Relaxed crystal structures

Cu5ZnSi (P4/mmm), relaxed in r2SCAN:
{"group": "P4/mmm", "cell": {"a": 4.082, "c": 5.362}, "sites": [["Zn", "1a", 0, 0, 0], ["Cu", "1c", 0.5, 0.5, 0], ["Cu", "4i", 0, 0.5, 0.2677], ["Si", "1d", 0.5, 0.5, 0.5]]}

Au5CdSi (P4/mmm), relaxed in r2SCAN:
{"group": "P4/mmm", "cell": {"a": 4.224, "c": 7.021}, "sites": [["Cd", "1a", 0, 0, 0], ["Au", "1c", 0.5, 0.5, 0], ["Au", "4i", 0, 0.5, 0.2934], ["Si", "1d", 0.5, 0.5, 0.5]]}

Au5InSi (P4/mmm), relaxed in r2SCAN:
{"group": "P4/mmm", "cell": {"a": 4.277, "c": 6.937}, "sites": [["In", "1a", 0, 0, 0], ["Au", "1c", 0.5, 0.5, 0], ["Au", "4i", 0, 0.5, 0.2933], ["Si", "1d", 0.5, 0.5, 0.5]]}

Au5ZnSi (P4/mmm), relaxed in r2SCAN:
{"group": "P4/mmm", "cell": {"a": 4.171, "c": 6.888}, "sites": [["Zn", "1a", 0, 0, 0], ["Au", "1c", 0.5, 0.5, 0], ["Au", "4i", 0, 0.5, 0.2855], ["Si", "1d", 0.5, 0.5, 0.5]]}

LiAu5Si (P4/mmm), relaxed in r2SCAN:
{"group": "P4/mmm", "cell": {"a": 4.16, "c": 6.873}, "sites": [["Li", "1a", 0, 0, 0], ["Au", "1c", 0.5, 0.5, 0], ["Au", "4i", 0, 0.5, 0.2851], ["Si", "1d", 0.5, 0.5, 0.5]]}

ZnAl5Si (R3m), relaxed in r2SCAN:
{"group": "R3m", "cell": {"a": 2.807, "c": 47.442}, "sites": [["Zn", "3a", 0, 0, 0], ["Si", "3a", 0, 0, 0.1421], ["Al", "3a", 0, 0, 0.286], ["Al", "3a", 0, 0, 0.4293], ["Al", "3a", 0, 0, 0.5703], ["Al", "3a", 0, 0, 0.7141], ["Al", "3a", 0, 0, 0.8549]]}

Ag5CdSi (P4/mmm), relaxed in r2SCAN:
{"group": "P4/mmm", "cell": {"a": 4.278, "c": 6.914}, "sites": [["Cd", "1a", 0, 0, 0], ["Ag", "1c", 0.5, 0.5, 0], ["Ag", "4i", 0, 0.5, 0.2901], ["Si", "1d", 0.5, 0.5, 0.5]]}

Au5HgSi (P4/mmm), relaxed in r2SCAN:
{"group": "P4/mmm", "cell": {"a": 4.229, "c": 7.093}, "sites": [["Hg", "1a", 0, 0, 0], ["Au", "1c", 0.5, 0.5, 0], ["Au", "4i", 0, 0.5, 0.2965], ["Si", "1d", 0.5, 0.5, 0.5]]}

Cu5AlSi (Cm), relaxed in r2SCAN:
{"group": "Cm", "cell": {"a": 8.1, "b": 3.598, "c": 5.757, "beta": 97.24}, "sites": [["Al", "2a", 0, 0, 0], ["Cu", "2a", 0.2867, 0, 0.8496], ["Cu", "2a", 0.568, 0, 0.708], ["Si", "2a", 0.8461, 0, 0.5585], ["Cu", "2a", 0.1323, 0, 0.429], ["Cu", "2a", 0.4167, 0, 0.2842], ["Cu", "2a", 0.7079, 0, 0.1449]]}

Au5CdSi (Cmcm), relaxed in r2SCAN:
{"group": "Cmcm", "cell": {"a": 2.877, "b": 9.607, "c": 18.241}, "sites": [["Cd", "4a", 0, 0, 0], ["Au", "8f", 0, 0.2816, 0.072], ["Au", "8f", 0, 0.5511, 0.1431], ["Au", "4c", 0, 0.8619, 0.25], ["Si", "4c", 0, 0.1488, 0.25]]}

Au5CdSi (Cm), relaxed in r2SCAN:
{"group": "Cm", "cell": {"a": 9.485, "b": 4.262, "c": 6.254, "beta": 92.48}, "sites": [["Cd", "2a", 0, 0, 0], ["Au", "2a", 0.3281, 0, 0.7804], ["Au", "2a", 0.6214, 0, 0.7638], ["Si", "2a", 0.8285, 0, 0.5359], ["Au", "2a", 0.0738, 0, 0.4627], ["Au", "2a", 0.3748, 0, 0.2599], ["Au", "2a", 0.6805, 0, 0.2047]]}
